Computed properties of Sc2Mo2BC2 (P1)

Sc2Mo2BC2 was derived from Sc2Mo2C3 (C2/m; itself a constructed crystal) by replacing 33.3% of the C by B in an ordered pattern.

How was it computed?
Our DFT code relaxed the cell in r2SCAN, with our DFT code's soft PAW datasets, plane waves to 500 eV, Gaussian smearing of 0.1 eV. A copy was also relaxed with the hybrid HSE06 (our DFT code) and PBEsol (our DFT code).

Computing times, on virtual CPUs of a shared AMD EPYC server
Method | k-points | One run
r2SCAN (our DFT code) | 7×6×7 | 2.4 min on 2 CPUs
r2SCAN (VASP) | 7×6×7 | not given
PBEsol (our DFT code) | 7×6×7 | 3.3 min on 1 CPU
OFR2 (VASP) | 7×6×7 | not given
r2SCAN+D3(BJ) (our DFT code) | 7×6×7 | 1.8 min on 2 CPUs
HSE06 (our DFT code) | 7×6×7 | 2.2 min on 8 CPUs
One run is the wall time to compute the 14-atom cell from scratch, at fixed geometry with those k-points, plus any analysis of its bands, orbitals and charges, which differs between methods.

The formation energy's elemental references include diamond-cubic C. HSE06 tends to make a metal's bands too wide and its moments too large, so a GGA is often nearer to measurement. The density of states is a broadened average over interpolated bands, and can be 20% or more from the value at the Fermi level itself.

Where are the atoms?
The crystal is triclinic, P1 (No. 1), with a = 5.755 Å, b = 6.394 Å, c = 6.405 Å, α = 60.7°, β = 84.0°, γ = 67.0°. Its sites are B (0.003, 0.001, 0.001), (0.493, 0.497, 0.244); C (0.999, 0.499, 0.501), (0.504, 0.994, 0.744), (0.502, 0.503, 0.754), (0.498, 0.006, 0.255); Sc (0.238, 0.271, 0.883), (0.227, 0.775, 0.395), (0.770, 0.731, 0.115), (0.771, 0.227, 0.615); Mo (0.697, 0.243, 0.095), (0.705, 0.738, 0.589), (0.300, 0.762, 0.893), (0.292, 0.253, 0.414).

What does the calculation predict?
Property | r2SCAN | HSE06 | PBEsol
Formation energy (eV/atom) | −0.460 | −0.412 | −0.396
Volume per atom (Å³) | 13.44 | 13.28 | 13.04
Density of states within 0.4 eV of E_F (states/eV per atom) | 0.45 | 0.35 | 0.48

It has no band gap in r2SCAN, and the states at the Fermi level are mainly Mo d and Sc d. It has none in HSE06 either.

What is known of its stability?
At 0 K, PBEsol finds no imaginary vibration at the zone centre. Its r2SCAN energy of mixing from Sc2Mo2C3 and Sc2Mo2B3 in the C2/m structure is +21 meV/atom.